Relaxed structures: P63/mmc Nd(0001) on R-3m ScAlCO(11-20)

9 cells of Nd(0001) on 2 of ScAlCO(11-20), with [5-4-10] along [1-10-1]; the film is strained by +4.5% and +2.3% in the plane and −3.6% along its normal. The learned potential PET-MAD placed the film on the substrate, for up to three pairs of terminations. DFT then relaxed up to 6 Å on each side of the interface, with the rest of the substrate held and the rest of the film rigid, and the same atoms of each slab alone.

The interface (Al56C56Nd36O56Sc56), relaxed in r2SCAN+rVV10:
260
Lattice="1.887 10.0162 0 -11.3223 0 0 0 0 46.08" pbc="T T F"
C -6.39 6.953 7.021
C -0.729 6.953 7.021
O -6.93 0.908 7.087
O -1.268 0.908 7.087
C -8.647 3.724 7.082
C -2.986 3.724 7.082
Sc -4.739 5.034 7.093
Sc 0.923 5.034 7.093
O -8.469 9.018 7.144
O -2.808 9.018 7.144
Sc -6.447 9.318 7.093
Sc -0.786 9.318 7.093
Al -7.062 2.662 7.229
Al -1.401 2.662 7.229
Al -8.257 7.276 7.291
Al -2.596 7.276 7.291
C -5.744 3.49 8.549
C -0.083 3.49 8.549
Sc -5.636 0.167 8.552
Sc 0.025 0.167 8.552
Al -9.502 2.813 8.61
Al -3.84 2.813 8.61
Sc -7.591 4.961 8.638
Sc -1.93 4.961 8.638
O -9.421 1.006 8.69
O -3.76 1.006 8.69
C -9.398 6.41 8.654
C -3.737 6.41 8.654
Al -5.581 7.204 8.777
Al 0.08 7.204 8.777
O -5.527 9.007 8.886
O 0.134 9.007 8.886
Sc -8.494 0.097 10.288
Sc -2.833 0.097 10.288
O -6.577 1.047 10.337
O -0.916 1.047 10.337
Al -6.634 2.842 10.305
Al -0.973 2.842 10.305
C -8.522 3.543 10.291
C -2.861 3.543 10.291
Sc -10.377 4.99 10.348
Sc -4.716 4.99 10.348
C -6.587 6.416 10.319
C -0.925 6.416 10.319
Al -8.454 7.196 10.318
Al -2.792 7.196 10.318
O -8.467 9.014 10.298
O -2.806 9.014 10.298
Sc -5.661 0 11.924
Sc 0 0 11.924
O -9.435 1 11.924
O -3.774 1 11.924
Al -9.435 2.832 11.924
Al -3.774 2.832 11.924
C -5.661 3.545 11.924
C 0 3.545 11.924
Sc -7.548 5.008 11.924
Sc -1.887 5.008 11.924
C -9.435 6.471 11.924
C -3.774 6.471 11.924
Al -5.661 7.184 11.924
Al 0 7.184 11.924
O -5.661 9.016 11.924
O 0 9.016 11.924
Sc -8.492 0 13.558
Sc -2.831 0 13.558
O -6.605 1 13.558
O -0.944 1 13.558
Al -6.605 2.832 13.558
Al -0.944 2.832 13.558
C -8.492 3.545 13.558
C -2.831 3.545 13.558
Sc -4.718 5.008 13.558
Sc 0.944 5.008 13.558
C -6.605 6.471 13.558
C -0.943 6.471 13.558
Al -8.492 7.184 13.558
Al -2.831 7.184 13.558
O -8.492 9.016 13.558
O -2.831 9.016 13.558
Sc -5.661 0 15.192
Sc 0 0 15.192
O -9.435 1 15.192
O -3.774 1 15.192
Al -9.435 2.832 15.192
Al -3.774 2.832 15.192
C -5.661 3.545 15.192
C 0 3.545 15.192
Sc -7.548 5.008 15.192
Sc -1.887 5.008 15.192
C -9.435 6.471 15.192
C -3.774 6.471 15.192
Al -5.661 7.184 15.192
Al 0 7.184 15.192
O -5.661 9.016 15.192
O 0 9.016 15.192
Sc -8.492 0 16.826
Sc -2.831 0 16.826
O -6.605 1 16.826
O -0.944 1 16.826
Al -6.605 2.832 16.826
Al -0.944 2.832 16.826
C -8.492 3.545 16.826
C -2.831 3.545 16.826
Sc -4.718 5.008 16.826
Sc 0.944 5.008 16.826
C -6.605 6.471 16.826
C -0.943 6.471 16.826
Al -8.492 7.184 16.826
Al -2.831 7.184 16.826
O -8.492 9.016 16.826
O -2.831 9.016 16.826
Sc -5.661 0 18.461
Sc 0 0 18.461
O -9.435 1 18.461
O -3.774 1 18.461
Al -9.435 2.832 18.461
Al -3.774 2.832 18.461
C -5.661 3.545 18.461
C 0 3.545 18.461
Sc -7.548 5.008 18.461
Sc -1.887 5.008 18.461
C -9.435 6.471 18.461
C -3.774 6.471 18.461
Al -5.661 7.184 18.461
Al 0 7.184 18.461
O -5.661 9.016 18.461
O 0 9.016 18.461
Sc -8.492 0 20.095
Sc -2.831 0 20.095
O -6.605 1 20.095
O -0.944 1 20.095
Al -6.605 2.832 20.095
Al -0.944 2.832 20.095
C -8.492 3.545 20.095
C -2.831 3.545 20.095
Sc -4.718 5.008 20.095
Sc 0.944 5.008 20.095
C -6.605 6.471 20.095
C -0.943 6.471 20.095
Al -8.492 7.184 20.095
Al -2.831 7.184 20.095
O -8.492 9.016 20.095
O -2.831 9.016 20.095
Sc -5.661 0 21.729
Sc 0 0 21.729
O -9.435 1 21.729
O -3.774 1 21.729
Al -9.435 2.832 21.729
Al -3.774 2.832 21.729
C -5.661 3.545 21.729
C 0 3.545 21.729
Sc -7.548 5.008 21.729
Sc -1.887 5.008 21.729
C -9.435 6.471 21.729
C -3.774 6.471 21.729
Al -5.661 7.184 21.729
Al 0 7.184 21.729
O -5.661 9.016 21.729
O 0 9.016 21.729
Sc -8.492 0 23.363
Sc -2.831 0 23.363
O -6.605 1 23.363
O -0.944 1 23.363
Al -6.605 2.832 23.363
Al -0.944 2.832 23.363
C -8.492 3.545 23.363
C -2.831 3.545 23.363
Sc -4.718 5.008 23.363
Sc 0.944 5.008 23.363
C -6.605 6.471 23.363
C -0.943 6.471 23.363
Al -8.492 7.184 23.363
Al -2.831 7.184 23.363
O -8.492 9.016 23.363
O -2.831 9.016 23.363
Sc -5.673 0.038 24.968
O -9.444 0.998 24.992
O -3.775 1.015 24.958
Al -9.447 2.826 24.988
Al -3.777 2.833 24.988
C -5.668 3.534 25.014
C -0.001 3.585 25.002
Sc -7.55 5.009 24.991
Sc -1.887 5.008 24.975
C -3.775 6.435 25.004
C -9.43 6.486 25.018
Al -5.654 7.19 24.99
Al 0 7.184 24.989
O -5.657 9.018 24.992
O -0.002 9.002 24.957
Sc -9.425 9.97 24.971
O -1.001 1.065 26.46
O -2.773 8.952 26.46
Sc -2.833 0 26.591
O -6.589 0.97 26.641
Al -0.964 2.864 26.631
C -8.48 3.579 26.608
Sc -4.73 4.973 26.609
Sc -10.37 5.05 26.611
C -6.616 6.435 26.614
Al -2.812 7.156 26.635
Sc -8.494 0.001 26.717
Al -6.606 2.802 26.666
C -2.858 3.576 26.65
C -0.916 6.442 26.653
Al -8.489 7.213 26.676
O -8.512 9.046 26.651
Sc -0.038 0.313 28.108
O -3.919 0.914 28.108
O 0.148 9.095 28.105
Sc -3.749 9.72 28.104
O -9.473 1.049 28.195
Al -3.838 2.745 28.25
Al -9.473 2.853 28.153
Sc -7.547 4.992 28.206
Sc -1.887 5.017 28.169
Al -5.637 7.169 28.169
O -5.631 8.973 28.196
C -5.707 3.585 28.312
C -9.384 6.431 28.33
Al 0.064 7.264 28.267
C -0.075 3.438 28.374
C -3.708 6.567 28.376
Nd -0.937 9.957 30.104
Nd -10.331 4.984 30.214
Nd -4.765 5.065 30.212
Nd -6.326 2.253 30.382
Nd -8.637 7.726 30.409
Nd -9.631 1.307 30.745
Nd -1.497 2.973 30.692
Nd -2.23 6.934 30.788
Nd -5.309 8.726 30.772
Nd -0.807 0.214 33.329
Nd -4.625 0.164 33.37
Nd -6.639 3.619 33.562
Nd -2.884 3.598 33.607
Nd -0.559 6.93 33.559
Nd -8.423 0.252 33.72
Nd -10.367 3.451 33.652
Nd -8.244 6.876 33.698
Nd -4.553 6.859 33.673
Nd -8.361 2.385 36.485
Nd -4.587 2.385 36.485
Nd -0.813 2.385 36.485
Nd -6.474 5.724 36.485
Nd -2.7 5.724 36.485
Nd 1.074 5.724 36.485
Nd -8.361 9.062 36.485
Nd -4.587 9.062 36.485
Nd -0.813 9.062 36.485
Nd -10.259 1.266 39.203
Nd -6.485 1.266 39.203
Nd -2.711 1.266 39.203
Nd -8.372 4.605 39.203
Nd -4.598 4.605 39.203
Nd -0.824 4.605 39.203
Nd -6.485 7.944 39.203
Nd -2.711 7.944 39.203
Nd 1.063 7.944 39.203

The strained slab of P63/mmc Nd(0001) alone (Nd36), relaxed in r2SCAN+rVV10:
36
Lattice="1.887 10.0162 0 -11.3223 0 0 0 0 21.6" pbc="T T F"
Nd -7.702 2.037 6.631
Nd -3.928 2.037 6.631
Nd -0.154 2.037 6.631
Nd -9.589 5.376 6.631
Nd -5.815 5.376 6.631
Nd -2.041 5.376 6.631
Nd -7.702 8.715 6.631
Nd -3.928 8.715 6.631
Nd -0.154 8.715 6.631
Nd -9.583 3.19 9.385
Nd -5.809 3.19 9.385
Nd -2.034 3.19 9.385
Nd -7.696 6.529 9.385
Nd -3.922 6.529 9.385
Nd -0.147 6.529 9.385
Nd -5.809 9.867 9.385
Nd -2.034 9.867 9.385
Nd 1.74 9.867 9.385
Nd -7.688 2.019 12.354
Nd -3.914 2.019 12.354
Nd -0.14 2.019 12.354
Nd -9.575 5.358 12.354
Nd -5.801 5.358 12.354
Nd -2.027 5.358 12.354
Nd -7.688 8.697 12.354
Nd -3.914 8.697 12.354
Nd -0.14 8.697 12.354
Nd -9.586 0.901 15.072
Nd -5.812 0.901 15.072
Nd -2.038 0.901 15.072
Nd -7.699 4.239 15.072
Nd -3.925 4.239 15.072
Nd -0.151 4.239 15.072
Nd -9.586 7.578 15.072
Nd -5.812 7.578 15.072
Nd -2.038 7.578 15.072
